Sr2Y2LiAgSe6 (Amm2)

Sr2Y2LiAgSe6 was derived from SrYAgSe3 (Cmcm; itself a constructed crystal) by replacing 50% of the Ag by Au in an ordered pattern, then replacing Au by Li.

How was it computed?
The geometry is from HSE06 (our DFT code, 420 eV cutoff) under symmetry constraints. Single-point runs followed with r2SCAN+SOC (our DFT code). Values from r2SCAN (our DFT code) follow a separate relaxation.

Computing times, on virtual CPUs of a shared AMD EPYC server
Method | k-points | One run
HSE06 (our DFT code) | 5×5×2 | 80 s on 4 CPUs
r2SCAN (our DFT code) | 6×6×2 | 2.3 min on 1 CPU
r2SCAN+SOC (our DFT code) | 6×6×2 | 93 s on 4 CPUs
MVS (VASP) | 6×6×2 | not given
r2SCAN0 (VASP) | 4×4×1 | not given
One run is the wall time to compute the 12-atom cell from scratch, at fixed geometry with those k-points, plus any analysis of its bands, orbitals and charges, which differs between methods. Semilocal runs correct the energies, forces and stresses of HSE06 (our DFT code) for a coarse k-mesh, and a single run's time leaves them out.

The HSE06 k-mesh is coarse, which can put its gap about 0.05 eV off.

Where are the atoms?
data_Sr2Y2LiAgSe6
_symmetry_space_group_name_H-M 'Amm2'
_symmetry_Int_Tables_number 38
_cell_length_a 10.692
_cell_length_b 4.166
_cell_length_c 13.69
_cell_angle_alpha 90
_cell_angle_beta 90
_cell_angle_gamma 90
loop_
_atom_site_label
_atom_site_fract_x
_atom_site_fract_y
_atom_site_fract_z
Se1 0.5 0 0.079
Se2 0 0 0.9097
Se3 0.3172 0 0.3654
Se4 0.1955 0 0.6409
Sr1 0.5 0 0.7509
Sr2 0 0 0.2446
Y1 0.2489 0 0.9988
Li1 0.5 0 0.4779
Ag1 0 0 0.5276

What is known of its stability?
At 0 K, HSE06 finds no imaginary vibration at the zone centre, though PBEsol in our DFT code finds almost no stiffness against one strain.

What does the calculation predict?
Property | HSE06 | r2SCAN | r2SCAN+SOC
Band gap (eV) | 2.29 | 1.88 | 1.80
Formation energy (eV/atom) | −1.864 | −1.918 | n/a
Volume per atom (Å³) | 25.41 | 25.46 | n/a
Harmonic-mean electron mass (m_e) | n/a | 0.598 | 0.598
Harmonic-mean hole mass (m_e) | n/a | 0.55 | 0.51
Highest TO phonon at Γ (cm⁻¹) | 403 | 405 | n/a

In HSE06 the gap is indirect. r2SCAN0 typically makes a semiconductor's gap 0.7 eV too wide. The hybrid r2SCAN0 in the program VASP disagrees on the band gap, giving 3.26 eV.